Relaxed surfaces of Bi2NbCl3O4 (P21/m)

Miller indices refer to the conventional cell with roughly a = 3.9 Å, b = 3.8 Å, c = 24.9 Å, beta = 94.5°. A slab's termination, or an adsorbate's site, needn't be the most stable one. Unless it was free, the lattice is the bulk crystal's, which may come from another functional.

A (001) slab (4 Bi, 6 Cl, 2 Nb and 8 O atoms), relaxed in r2SCAN+rVV10 with the first 10 atoms held:
20
Lattice="3.8369 0 0 0 3.9198 0 0 0 37.0757" pbc="T T F"
O 2.878 1.009 12.267
Nb 2.878 3.155 12.321
Cl 2.878 2.913 14.598
Cl 0.959 0.979 17.05
Bi 2.878 2.94 18.412
O 2.878 0.98 19.657
O 0.959 2.94 19.679
Bi 0.959 0.98 20.925
Cl 2.878 2.94 22.263
Cl 0.959 0.98 24.473
Cl 0.959 2.873 7.386
O 0.959 0.865 9.721
Nb 0.959 2.638 9.664
O 2.878 2.869 10.156
O 0.959 2.925 11.83
Bi 2.878 2.94 25.811
O 2.878 0.98 27.057
O 0.959 2.94 27.079
Bi 0.959 0.98 28.324
Cl 2.878 2.941 29.698

A (001) slab (4 Bi, 6 Cl, 2 Nb and 8 O atoms), relaxed in r2SCAN+rVV10:
20
Lattice="3.8369 0 0 0 3.9198 0 0 0 37.3179" pbc="T T F"
Cl 0.959 2.852 7.354
Bi 2.878 0.892 8.727
O 0.959 0.892 9.993
O 2.878 2.852 9.972
Bi 0.959 2.852 11.238
Cl 2.878 0.893 12.6
Cl 0.959 2.879 15.055
Nb 0.959 2.637 17.332
O 0.959 0.864 17.387
O 2.878 2.869 17.824
O 0.959 2.924 19.494
O 2.878 1.009 19.931
Nb 2.878 3.155 19.986
Cl 2.878 2.913 22.263
Cl 0.959 0.979 24.717
Bi 2.878 2.941 26.079
O 2.878 0.98 27.325
O 0.959 2.94 27.346
Bi 0.959 0.98 28.591
Cl 2.878 2.94 29.964

A (001) slab (8 Bi, 12 Cl, 4 Nb and 16 O atoms), relaxed in r2SCAN+rVV10 with the first 21 atoms held:
40
Lattice="3.8369 0 0 0 3.9198 0 0 0 61.8241" pbc="T T F"
Bi 2.878 2.94 18.412
O 2.878 0.98 19.657
O 0.959 2.94 19.679
Bi 0.959 0.98 20.925
Cl 2.878 2.94 22.263
Cl 0.959 0.98 24.473
Bi 2.878 2.94 25.811
O 2.878 0.98 27.057
O 0.959 2.94 27.079
Bi 0.959 0.98 28.324
Cl 2.878 2.941 29.686
Cl 0.959 1.007 32.138
Nb 0.959 0.765 34.415
O 0.959 2.911 34.47
O 2.878 0.996 34.907
O 0.959 1.051 36.578
O 2.878 3.056 37.015
Nb 2.878 1.282 37.069
Cl 2.878 1.04 39.346
Cl 0.959 3.026 41.799
Bi 2.878 1.068 43.16
Cl 0.959 2.873 7.386
O 0.959 0.865 9.721
Nb 0.959 2.638 9.664
O 2.878 2.869 10.156
O 0.959 2.925 11.83
O 2.878 1.009 12.267
Nb 2.878 3.155 12.321
Cl 2.878 2.913 14.598
Cl 0.959 0.979 17.05
O 0.959 1.067 44.427
O 2.878 3.027 44.406
Bi 0.959 3.027 45.673
Cl 2.878 1.067 47.011
Cl 0.959 3.027 49.222
Bi 2.878 1.067 50.559
O 0.959 1.068 51.828
O 2.878 3.027 51.806
Bi 0.959 3.027 53.073
Cl 2.878 1.068 54.446
